Relaxed structures from a DFT study of a free-standing 1.11 nm thick (0001) film of MoP (P-6m2); 7 atomic layers, both faces Mo-terminated, with 5.5 H atoms/nm² adsorbed in an ordered layer on the top face

They can include metastable forms, forms that only their symmetry keeps from distorting, and reference structures, such as a clean host or a free molecule. Many lattices were held, and may come from another functional.

A film (1 H, 8 Mo and 6 P atoms), relaxed in PBEsol:
15
Lattice="4.8539 2.8024 0 -1.618 2.8024 0 0 0 24.5" pbc="T T F"
Mo 0.105 0.065 7.651
Mo 1.714 2.863 7.657
P 3.339 3.801 9.046
P 1.717 0.997 9.054
Mo 0.102 0.065 10.707
Mo 1.724 2.87 10.708
P 1.732 1.008 12.291
P 3.336 3.802 12.283
Mo 0.119 0.077 13.862
Mo 1.714 2.866 13.886
P 3.373 3.825 15.455
P 1.702 0.991 15.564
Mo 4.847 2.808 16.927
Mo 1.865 2.953 16.958
H 3.307 1.917 17.874

A film (1 H, 8 Mo and 6 P atoms), relaxed in PBEsol:
15
Lattice="4.8539 2.8024 0 -1.618 2.8024 0 0 0 24.5" pbc="T T F"
Mo 1.665 2.734 7.628
Mo 3.276 5.532 7.633
P 0.045 3.667 9.024
P 3.278 3.665 9.031
Mo -1.573 2.733 10.686
Mo 1.659 2.731 10.685
P 0.036 3.662 12.262
P 3.286 3.67 12.27
Mo 1.673 2.738 13.842
Mo 3.266 5.527 13.866
P 0.071 3.682 15.434
P 3.252 3.65 15.547
Mo 1.541 2.663 16.908
Mo -1.435 2.812 16.94
H -0.001 1.772 17.865

A film (1 H, 8 Mo and 6 P atoms), relaxed in r2SCAN:
15
Lattice="4.8539 2.8024 0 -1.618 2.8024 0 0 0 24.5" pbc="T T F"
Mo -1.575 2.731 7.592
Mo 1.659 2.73 7.592
P 0.042 3.665 8.994
P 3.278 3.665 8.993
Mo -1.577 2.731 10.68
Mo 1.661 2.731 10.682
P 0.042 3.665 12.266
P 3.277 3.665 12.269
Mo -1.573 2.733 13.882
Mo 1.654 2.727 13.885
P 0.052 3.671 15.548
P 3.266 3.658 15.501
Mo 1.667 2.735 16.991
Mo 3.267 5.527 16.999
H 0.045 1.798 17.747

A film (1 H, 8 Mo and 6 P atoms), relaxed in PBEsol:
15
Lattice="4.8539 2.8024 0 -1.618 2.8024 0 0 0 24.5" pbc="T T F"
Mo 1.6 2.803 7.565
Mo 4.833 2.802 7.566
P 1.599 0.935 8.96
P 3.215 3.736 8.961
Mo 1.596 2.801 10.619
Mo 4.837 2.804 10.622
P 1.591 0.93 12.201
P 3.223 3.741 12.196
Mo 1.619 2.815 13.778
Mo 4.81 2.789 13.8
P 1.609 0.941 15.34
P 3.202 3.729 15.514
Mo 0.095 0.067 16.862
Mo 1.494 2.743 16.864
H 1.613 0.943 17.85

A film (1 H, 8 Mo and 6 P atoms), relaxed in r2SCAN:
15
Lattice="4.8539 2.8024 0 -1.618 2.8024 0 0 0 24.5" pbc="T T F"
Mo 1.598 2.803 7.52
Mo 4.832 2.801 7.521
P 1.597 0.934 8.921
P 3.215 3.736 8.922
Mo 1.597 2.802 10.608
Mo 4.835 2.803 10.609
P 1.595 0.933 12.195
P 3.219 3.738 12.193
Mo 1.611 2.81 13.804
Mo 4.822 2.795 13.808
P 1.596 0.933 15.406
P 3.225 3.742 15.505
Mo 0.021 0.024 16.915
Mo 1.569 2.786 16.919
H 1.605 0.938 17.852

A film (1 H, 8 Mo and 6 P atoms, net moment 0.8 μB), relaxed in r2SCAN:
15
Lattice="4.8539 2.8024 0 -1.618 2.8024 0 0 0 24.5" pbc="T T F"
Mo 1.597 2.802 7.521
Mo 4.835 2.803 7.522
P 1.599 0.935 8.922
P 3.215 3.736 8.921
Mo 1.598 2.802 10.608
Mo 4.835 2.803 10.608
P 1.595 0.932 12.195
P 3.22 3.739 12.194
Mo 1.612 2.811 13.799
Mo 4.819 2.794 13.803
P 1.595 0.932 15.397
P 3.221 3.739 15.515
Mo 0.036 0.032 16.91
Mo 1.554 2.777 16.915
H 1.607 0.94 17.866
